Relaxed structures from a DFT study of Ar on Cu's site at the 1/2⟨110⟩ 60° dislocation in Cu (Fm-3m)

They can include metastable forms and reference structures, such as a clean host or a free molecule. Learned potentials proposed many of the starting structures, and made any amorphous part.

The defect in the dipole's cell (ArCu629), relaxed in PBEsol with the first 426 atoms held:
630
Lattice="38.3183 0 -0.6299 1.134 24.7042 0.6525 0 0 7.559" pbc="T T T"
Cu 37.302 9.267 -0.253
Cu 19.851 2.97 -0.183
Cu 34.447 11.239 -0.177
Cu 31.819 0.883 -0.057
Cu 24.316 2.868 -0.147
Cu 28.772 2.868 -0.083
Cu 25.798 4.902 -0.086
Cu 21.376 4.965 -0.121
Cu 16.905 5.121 -0.135
Cu 22.924 6.986 -0.073
Cu 27.272 6.958 -0.053
Cu 31.613 7.018 -0.056
Cu 18.603 7.118 -0.092
Cu 35.933 7.139 -0.117
Cu 33.022 9.123 -0.106
Cu 36.321 1.027 0.007
Cu 33.232 2.956 -0.027
Cu 37.722 3.107 0.033
Cu 30.205 4.933 -0.049
Cu 34.618 5.036 -0.019
Cu 1.882 7.311 0.271
Cu 34.638 21.572 0.59
Cu 36.044 23.65 0.636
Cu 2.519 1.179 0.718
Cu 0.779 5.183 0.729
Cu 37.773 19.651 0.664
Cu 39.147 21.733 0.676
Cu 3.948 3.23 0.837
Cu 36.519 17.538 0.844
Cu 7.054 1.239 0.867
Cu 38.01 13.446 0.908
Cu 16.083 1.089 0.986
Cu 11.574 1.232 0.953
Cu 8.514 3.272 1.002
Cu 5.376 5.264 1.049
Cu 36.582 11.314 0.997
Cu 35.155 15.408 1.004
Cu 26.544 2.857 1.143
Cu 17.604 3.058 1.067
Cu 13.071 3.241 1.051
Cu 19.151 5.034 1.129
Cu 14.624 5.216 1.125
Cu 9.965 5.306 1.124
Cu 38.073 7.225 1.056
Cu 35.164 9.186 1.094
Cu 33.741 13.292 1.095
Cu 29.57 0.842 1.157
Cu 34.068 0.947 1.237
Cu 31.001 2.902 1.207
Cu 23.59 4.921 1.154
Cu 28.002 4.907 1.194
Cu 32.408 4.977 1.225
Cu 20.756 7.04 1.176
Cu 25.098 6.959 1.198
Cu 29.444 6.98 1.209
Cu 33.777 7.071 1.185
Cu 16.478 7.215 1.163
Cu 8.213 7.37 1.197
Cu 12.332 7.409 1.169
Cu 30.876 9.075 1.191
Cu 18.027 9.23 1.212
Cu 13.807 9.441 1.219
Cu 9.595 9.493 1.25
Cu 32.311 11.181 1.15
Cu 35.471 3.026 1.258
Cu 36.843 5.107 1.274
Cu 5.38 9.435 1.33
Cu 6.79 11.538 1.327
Cu 15.279 11.455 1.26
Cu 11.032 11.574 1.276
Cu 8.23 13.638 1.325
Cu 12.496 13.624 1.302
Cu 9.696 15.72 1.333
Cu 13.987 15.659 1.337
Cu 6.839 17.767 1.347
Cu 3.883 19.775 1.335
Cu 2.234 23.81 1.326
Cu 4.005 7.338 1.35
Cu 2.533 11.462 1.442
Cu 3.964 13.57 1.393
Cu 1.111 15.571 1.445
Cu 5.401 15.675 1.358
Cu 2.503 17.683 1.365
Cu 11.186 17.778 1.36
Cu 8.288 19.837 1.367
Cu 12.703 19.811 1.406
Cu 5.296 21.849 1.355
Cu 9.753 21.882 1.421
Cu 6.732 23.905 1.412
Cu 1.119 9.351 1.524
Cu 14.21 21.822 1.469
Cu 15.713 23.815 1.548
Cu 11.227 23.913 1.505
Cu 0.26 1.11 1.93
Cu 35.528 19.575 1.856
Cu 36.899 21.653 1.904
Cu 33.785 23.576 1.852
Cu 38.3 23.733 1.927
Cu 1.669 3.186 1.986
Cu 38.663 17.619 2.031
Cu 4.785 1.219 2.052
Cu 9.318 1.248 2.18
Cu 13.827 1.177 2.232
Cu 6.231 3.251 2.2
Cu 3.078 5.236 2.17
Cu 38.716 11.397 2.162
Cu 37.29 15.494 2.156
Cu 34.39 17.446 2.242
Cu 19.851 2.97 2.336
Cu 15.343 3.156 2.32
Cu 10.794 3.279 2.294
Cu 37.302 9.267 2.267
Cu 34.447 11.239 2.343
Cu 35.876 13.363 2.262
Cu 24.316 2.868 2.373
Cu 28.772 2.868 2.437
Cu 25.798 4.902 2.434
Cu 21.376 4.965 2.399
Cu 16.905 5.121 2.384
Cu 7.662 5.286 2.365
Cu 12.299 5.29 2.387
Cu 22.924 6.986 2.447
Cu 18.603 7.118 2.427
Cu 35.933 7.139 2.403
Cu 14.389 7.326 2.424
Cu 10.282 7.41 2.438
Cu 33.022 9.123 2.414
Cu 31.819 0.883 2.463
Cu 36.321 1.027 2.526
Cu 33.232 2.956 2.492
Cu 30.205 4.933 2.47
Cu 34.618 5.036 2.501
Cu 27.272 6.958 2.466
Cu 31.613 7.018 2.463
Cu 6.117 7.343 2.503
Cu 15.915 9.339 2.473
Cu 7.49 9.461 2.54
Cu 11.7 9.499 2.49
Cu 13.156 11.537 2.525
Cu 37.722 3.107 2.552
Cu 4.665 11.505 2.634
Cu 8.911 11.566 2.556
Cu 6.098 13.609 2.611
Cu 10.362 13.648 2.569
Cu 14.627 13.561 2.56
Cu 7.548 15.706 2.6
Cu 11.843 15.705 2.593
Cu 4.669 17.732 2.61
Cu 13.359 17.744 2.632
Cu 9.011 17.784 2.611
Cu 1.675 19.72 2.579
Cu 6.086 19.815 2.609
Cu 10.493 19.836 2.647
Cu 3.066 21.799 2.589
Cu 7.524 21.876 2.647
Cu 4.482 23.87 2.623
Cu 3.256 9.406 2.669
Cu 1.828 13.517 2.715
Cu 3.254 15.63 2.651
Cu 11.98 21.866 2.709
Cu 8.982 23.918 2.724
Cu 1.882 7.311 2.79
Cu 13.468 23.881 2.791
Cu 34.638 21.572 3.11
Cu 2.519 1.179 3.238
Cu 0.779 5.183 3.249
Cu 37.773 19.651 3.183
Cu 39.147 21.733 3.195
Cu 36.044 23.65 3.156
Cu 7.054 1.239 3.387
Cu 3.948 3.23 3.357
Cu 38.01 13.446 3.427
Cu 36.519 17.538 3.364
Cu 16.083 1.089 3.505
Cu 11.574 1.232 3.472
Cu 8.514 3.272 3.521
Cu 36.582 11.314 3.517
Cu 35.155 15.408 3.524
Cu 17.604 3.058 3.587
Cu 13.071 3.241 3.571
Cu 19.151 5.034 3.649
Cu 14.624 5.216 3.644
Cu 5.376 5.264 3.569
Cu 9.965 5.306 3.644
Cu 38.073 7.225 3.576
Cu 35.164 9.186 3.614
Cu 33.741 13.292 3.615
Cu 29.57 0.842 3.676
Cu 26.544 2.857 3.662
Cu 31.001 2.902 3.727
Cu 23.59 4.921 3.674
Cu 28.002 4.907 3.713
Cu 32.408 4.977 3.744
Cu 20.756 7.04 3.696
Cu 25.098 6.959 3.718
Cu 29.444 6.98 3.729
Cu 33.777 7.071 3.705
Cu 16.478 7.215 3.683
Cu 8.213 7.37 3.717
Cu 12.332 7.409 3.689
Cu 30.876 9.075 3.711
Cu 18.027 9.23 3.732
Cu 13.807 9.441 3.739
Cu 32.311 11.181 3.669
Cu 34.068 0.947 3.757
Cu 35.471 3.026 3.777
Cu 36.843 5.107 3.793
Cu 5.38 9.435 3.849
Cu 9.595 9.493 3.769
Cu 6.79 11.538 3.847
Cu 15.279 11.455 3.779
Cu 11.032 11.574 3.796
Cu 8.23 13.638 3.844
Cu 12.496 13.624 3.822
Cu 2.234 23.81 3.846
Cu 4.005 7.338 3.87
Cu 3.964 13.57 3.913
Cu 5.401 15.675 3.878
Cu 9.696 15.72 3.853
Cu 13.987 15.659 3.857
Cu 2.503 17.683 3.885
Cu 6.839 17.767 3.866
Cu 11.186 17.778 3.88
Cu 3.883 19.775 3.854
Cu 8.288 19.837 3.887
Cu 12.703 19.811 3.925
Cu 5.296 21.849 3.875
Cu 9.753 21.882 3.941
Cu 6.732 23.905 3.932
Cu 1.119 9.351 4.043
Cu 2.533 11.462 3.961
Cu 1.111 15.571 3.965
Cu 14.21 21.822 3.989
Cu 11.227 23.913 4.024
Cu 15.713 23.815 4.068
Cu 0.26 1.11 4.449
Cu 35.528 19.575 4.376
Cu 36.899 21.653 4.424
Cu 33.785 23.576 4.372
Cu 38.3 23.733 4.447
Cu 1.669 3.186 4.505
Cu 38.663 17.619 4.55
Cu 4.785 1.219 4.571
Cu 9.318 1.248 4.7
Cu 6.231 3.251 4.719
Cu 3.078 5.236 4.69
Cu 38.716 11.397 4.681
Cu 37.29 15.494 4.676
Cu 13.827 1.177 4.751
Cu 15.343 3.156 4.84
Cu 10.794 3.279 4.814
Cu 37.302 9.267 4.786
Cu 35.876 13.363 4.781
Cu 34.39 17.446 4.762
Cu 24.316 2.868 4.892
Cu 19.851 2.97 4.856
Cu 21.376 4.965 4.919
Cu 16.905 5.121 4.904
Cu 7.662 5.286 4.885
Cu 12.299 5.29 4.907
Cu 18.603 7.118 4.947
Cu 35.933 7.139 4.922
Cu 14.389 7.326 4.943
Cu 33.022 9.123 4.934
Cu 34.447 11.239 4.862
Cu 31.819 0.883 4.982
Cu 36.321 1.027 5.046
Cu 28.772 2.868 4.956
Cu 33.232 2.956 5.012
Cu 25.798 4.902 4.953
Cu 30.205 4.933 4.99
Cu 34.618 5.036 5.02
Cu 22.924 6.986 4.966
Cu 27.272 6.958 4.986
Cu 31.613 7.018 4.983
Cu 6.117 7.343 5.022
Cu 10.282 7.41 4.958
Cu 15.915 9.339 4.992
Cu 11.7 9.499 5.01
Cu 13.156 11.537 5.045
Cu 37.722 3.107 5.072
Cu 7.49 9.461 5.06
Cu 8.911 11.566 5.076
Cu 6.098 13.609 5.131
Cu 10.362 13.648 5.089
Cu 14.627 13.561 5.08
Cu 7.548 15.706 5.12
Cu 11.843 15.705 5.113
Cu 4.669 17.732 5.129
Cu 9.011 17.784 5.13
Cu 1.675 19.72 5.099
Cu 6.086 19.815 5.129
Cu 3.066 21.799 5.109
Cu 4.482 23.87 5.142
Cu 3.256 9.406 5.188
Cu 4.665 11.505 5.153
Cu 1.828 13.517 5.234
Cu 3.254 15.63 5.17
Cu 13.359 17.744 5.151
Cu 10.493 19.836 5.167
Cu 7.524 21.876 5.167
Cu 11.98 21.866 5.229
Cu 8.982 23.918 5.244
Cu 1.882 7.311 5.31
Cu 13.468 23.881 5.311
Cu 34.638 21.571 5.63
Cu 37.773 19.651 5.703
Cu 39.147 21.733 5.715
Cu 36.044 23.65 5.675
Cu 2.519 1.179 5.758
Cu 0.779 5.183 5.768
Cu 7.054 1.239 5.907
Cu 3.948 3.23 5.877
Cu 38.01 13.446 5.947
Cu 36.519 17.538 5.883
Cu 16.083 1.089 6.025
Cu 11.574 1.232 5.992
Cu 8.514 3.272 6.041
Cu 36.582 11.314 6.036
Cu 35.155 15.408 6.043
Cu 17.604 3.058 6.107
Cu 13.071 3.241 6.09
Cu 5.376 5.264 6.088
Cu 38.073 7.225 6.096
Cu 35.164 9.186 6.133
Cu 33.741 13.292 6.134
Cu 29.57 0.842 6.196
Cu 26.544 2.857 6.182
Cu 31.001 2.902 6.247
Cu 23.59 4.921 6.194
Cu 28.002 4.907 6.233
Cu 19.151 5.034 6.168
Cu 14.624 5.216 6.164
Cu 9.965 5.306 6.164
Cu 20.756 7.04 6.215
Cu 25.098 6.959 6.237
Cu 29.444 6.98 6.249
Cu 33.777 7.071 6.224
Cu 16.478 7.215 6.202
Cu 8.213 7.37 6.236
Cu 12.332 7.409 6.209
Cu 30.876 9.075 6.231
Cu 32.311 11.181 6.189
Cu 34.068 0.947 6.277
Cu 35.471 3.026 6.297
Cu 32.408 4.977 6.264
Cu 36.843 5.107 6.313
Cu 18.027 9.23 6.251
Cu 13.807 9.441 6.258
Cu 9.595 9.493 6.289
Cu 15.279 11.455 6.299
Cu 11.032 11.574 6.316
Cu 12.496 13.624 6.342
Cu 4.005 7.338 6.389
Cu 5.38 9.435 6.369
Cu 6.79 11.538 6.367
Cu 3.964 13.57 6.433
Cu 8.23 13.638 6.364
Cu 5.401 15.675 6.397
Cu 9.696 15.72 6.373
Cu 13.987 15.659 6.377
Cu 2.503 17.683 6.404
Cu 6.839 17.767 6.386
Cu 11.186 17.778 6.4
Cu 3.883 19.775 6.374
Cu 8.288 19.837 6.406
Cu 12.703 19.811 6.445
Cu 5.296 21.849 6.395
Cu 2.234 23.81 6.365
Cu 2.533 11.462 6.481
Cu 1.111 15.571 6.484
Cu 14.21 21.822 6.509
Cu 9.753 21.882 6.461
Cu 6.732 23.905 6.452
Cu 11.227 23.913 6.544
Cu 1.119 9.351 6.563
Cu 15.713 23.815 6.588
Cu 35.528 19.575 6.895
Cu 36.899 21.653 6.944
Cu 33.785 23.576 6.892
Cu 0.26 1.11 6.969
Cu 1.669 3.186 7.025
Cu 38.3 23.733 6.966
Cu 4.785 1.219 7.091
Cu 38.663 17.619 7.07
Cu 9.318 1.248 7.22
Cu 6.231 3.251 7.239
Cu 3.078 5.236 7.209
Cu 38.716 11.397 7.201
Cu 37.29 15.494 7.196
Cu 13.827 1.177 7.271
Cu 10.794 3.279 7.334
Cu 35.876 13.363 7.301
Cu 34.39 17.446 7.281
Cu 15.343 3.156 7.359
Cu 7.662 5.286 7.405
Cu 12.299 5.29 7.426
Cu 6.117 7.343 7.542
Cu 14.389 7.326 7.463
Cu 10.282 7.41 7.478
Cu 15.915 9.339 7.512
Cu 11.7 9.499 7.53
Cu 7.49 9.461 7.58
Cu 13.156 11.537 7.565
Cu 8.911 11.566 7.595
Cu 10.362 13.648 7.61
Cu 14.627 13.561 7.599
Cu 7.548 15.706 7.64
Cu 11.843 15.705 7.633
Cu 4.669 17.732 7.649
Cu 1.675 19.72 7.619
Cu 6.086 19.815 7.648
Cu 3.066 21.799 7.628
Cu 3.256 9.406 7.708
Cu 4.665 11.505 7.673
Cu 6.098 13.609 7.651
Cu 3.254 15.63 7.69
Cu 13.359 17.744 7.671
Cu 9.011 17.784 7.651
Cu 10.493 19.836 7.686
Cu 7.524 21.876 7.688
Cu 11.98 21.866 7.75
Cu 4.482 23.87 7.662
Cu 1.828 13.517 7.754
Cu 8.982 23.918 7.763
Cu 13.468 23.881 7.83
Cu 18.334 0.996 -0.263
Cu 27.326 0.83 -0.153
Cu 22.831 0.859 -0.227
Cu 30.178 11.137 -0.065
Cu 31.611 13.241 -0.093
Cu 24.434 9.02 -0.038
Cu 28.732 9.036 -0.048
Cu 20.152 9.132 -0.045
Cu 21.645 11.148 -0.005
Cu 25.915 11.076 -0.018
Cu 23.116 13.163 0.028
Cu 27.368 13.163 -0.01
Cu 28.787 15.279 0
Cu 30.172 17.395 0.027
Cu 24.585 15.16 0.077
Cu 26.065 17.294 0.156
Cu 21.75 17.364 0.187
Cu 28.676 19.462 0.203
Cu 24.067 19.636 0.288
Cu 25.572 21.508 0.272
Cu 20.947 21.579 0.25
Cu 22.466 23.572 0.325
Cu 33.245 19.515 0.435
Cu 30.092 21.498 0.382
Cu 27.007 23.512 0.394
Cu 31.528 23.531 0.526
Cu 20.582 0.92 1.008
Cu 25.078 0.829 1.064
Cu 22.087 2.91 1.091
Cu 26.585 9.012 1.22
Cu 22.289 9.062 1.219
Cu 28.049 11.097 1.224
Cu 29.487 13.204 1.216
Cu 30.899 15.307 1.207
Cu 32.277 17.401 1.162
Cu 23.779 11.093 1.251
Cu 19.518 11.242 1.255
Cu 25.252 13.123 1.284
Cu 20.993 13.256 1.294
Cu 16.749 13.466 1.299
Cu 26.689 15.223 1.301
Cu 22.467 15.279 1.322
Cu 18.232 15.476 1.341
Cu 23.917 17.347 1.439
Cu 28.099 17.375 1.36
Cu 19.726 17.496 1.417
Cu 15.509 17.684 1.383
Cu 26.368 19.439 1.432
Cu 21.709 19.517 1.428
Cu 17.139 19.688 1.432
Cu 30.95 19.483 1.53
Cu 23.213 21.551 1.531
Cu 18.692 21.663 1.495
Cu 27.809 21.477 1.574
Cu 24.736 23.518 1.616
Cu 20.21 23.641 1.575
Cu 32.368 21.518 1.75
Cu 29.26 23.509 1.712
Cu 22.832 0.86 2.292
Cu 18.334 0.997 2.257
Cu 27.322 0.824 2.367
Cu 31.61 13.242 2.427
Cu 33.024 15.342 2.38
Cu 24.435 9.022 2.482
Cu 28.732 9.034 2.472
Cu 20.151 9.134 2.474
Cu 25.92 11.064 2.502
Cu 30.178 11.136 2.455
Cu 21.646 11.154 2.513
Cu 17.398 11.349 2.516
Cu 23.118 13.184 2.545
Cu 27.373 13.161 2.511
Cu 28.792 15.276 2.521
Cu 30.183 17.397 2.547
Cu 18.871 13.358 2.555
Cu 24.577 15.227 2.568
Cu 20.35 15.366 2.596
Cu 16.114 15.58 2.601
Cu 26.004 17.331 2.625
Cu 21.835 17.398 2.658
Cu 17.633 17.599 2.654
Cu 24.016 19.471 2.704
Cu 28.664 19.464 2.717
Cu 19.401 19.606 2.695
Cu 14.915 19.762 2.681
Cu 16.446 21.752 2.744
Cu 25.521 21.47 2.799
Cu 20.949 21.573 2.762
Cu 22.46 23.583 2.845
Cu 17.96 23.728 2.823
Cu 30.091 21.496 2.9
Cu 26.992 23.496 2.913
Cu 33.246 19.515 2.955
Cu 31.528 23.53 3.045
Cu 20.583 0.92 3.53
Cu 25.076 0.829 3.582
Cu 22.087 2.91 3.611
Cu 26.585 9.011 3.743
Cu 22.288 9.062 3.738
Cu 28.049 11.096 3.744
Cu 29.488 13.203 3.738
Cu 30.9 15.307 3.727
Cu 32.278 17.401 3.685
Cu 23.779 11.093 3.769
Cu 19.518 11.241 3.773
Cu 25.253 13.125 3.776
Cu 20.992 13.254 3.808
Cu 16.75 13.466 3.818
Cu 26.69 15.228 3.805
Cu 23.925 17.318 3.849
Cu 28.103 17.371 3.845
Cu 22.464 15.276 3.854
Cu 18.232 15.476 3.861
Cu 19.728 17.494 3.9
Cu 15.509 17.684 3.904
Cu 17.14 19.688 3.95
Cu 26.371 19.436 3.96
Cu 21.705 19.516 3.971
Cu 30.949 19.481 4.048
Cu 23.203 21.56 4.013
Cu 18.692 21.663 4.013
Cu 27.815 21.476 4.088
Cu 24.733 23.52 4.137
Cu 20.21 23.641 4.094
Cu 29.262 23.508 4.229
Cu 32.369 21.518 4.269
Cu 22.831 0.861 4.812
Cu 18.335 0.995 4.777
Cu 27.325 0.829 4.886
Cu 31.611 13.241 4.947
Cu 33.022 15.342 4.9
Cu 24.435 9.02 5.002
Cu 28.732 9.035 4.992
Cu 20.151 9.132 4.993
Cu 21.644 11.149 5.031
Cu 25.915 11.077 5.021
Cu 30.179 11.137 4.975
Cu 17.396 11.347 5.035
Cu 27.367 13.164 5.03
Cu 28.787 15.279 5.043
Cu 23.116 13.163 5.059
Cu 18.866 13.352 5.074
Cu 24.589 15.157 5.059
Cu 20.336 15.348 5.116
Cu 16.113 15.579 5.121
Cu 21.753 17.348 5.126
Cu 26.071 17.284 5.089
Cu 30.173 17.395 5.07
Cu 24.073 19.642 5.123
Cu 17.642 17.597 5.172
Cu 28.679 19.46 5.234
Cu 19.381 19.598 5.207
Cu 14.916 19.762 5.2
Cu 25.568 21.506 5.328
Cu 20.946 21.582 5.277
Cu 16.445 21.752 5.264
Cu 17.96 23.727 5.343
Cu 30.097 21.497 5.418
Cu 27.004 23.511 5.433
Cu 22.466 23.574 5.37
Cu 33.243 19.514 5.474
Cu 31.53 23.531 5.564
Cu 20.583 0.919 6.049
Cu 25.076 0.83 6.103
Cu 22.087 2.911 6.132
Cu 30.897 15.306 6.247
Cu 32.276 17.4 6.204
Cu 26.584 9.015 6.26
Cu 22.288 9.061 6.258
Cu 23.778 11.091 6.289
Cu 28.048 11.099 6.263
Cu 19.513 11.231 6.293
Cu 25.246 13.136 6.311
Cu 20.978 13.223 6.331
Cu 29.485 13.205 6.257
Cu 16.749 13.466 6.338
Cu 26.676 15.234 6.336
Cu 22.437 15.2 6.365
Cu 18.23 15.478 6.381
Cu 28.08 17.377 6.384
Cu 19.742 17.498 6.436
Ar 23.903 17.577 6.424
Cu 15.51 17.684 6.423
Cu 21.593 19.533 6.481
Cu 26.426 19.453 6.477
Cu 17.141 19.687 6.47
Cu 23.209 21.517 6.547
Cu 18.693 21.661 6.534
Cu 30.948 19.481 6.569
Cu 27.84 21.494 6.611
Cu 20.213 23.637 6.614
Cu 24.727 23.519 6.655
Cu 29.271 23.517 6.75
Cu 32.367 21.517 6.789
Cu 33.022 15.342 7.42
Cu 17.396 11.348 7.556
Cu 18.866 13.355 7.596
Cu 20.34 15.353 7.633
Cu 16.113 15.579 7.64
Cu 17.642 17.597 7.691
Cu 19.379 19.598 7.744
Cu 14.916 19.762 7.72
Cu 16.446 21.752 7.783
Cu 17.96 23.728 7.862
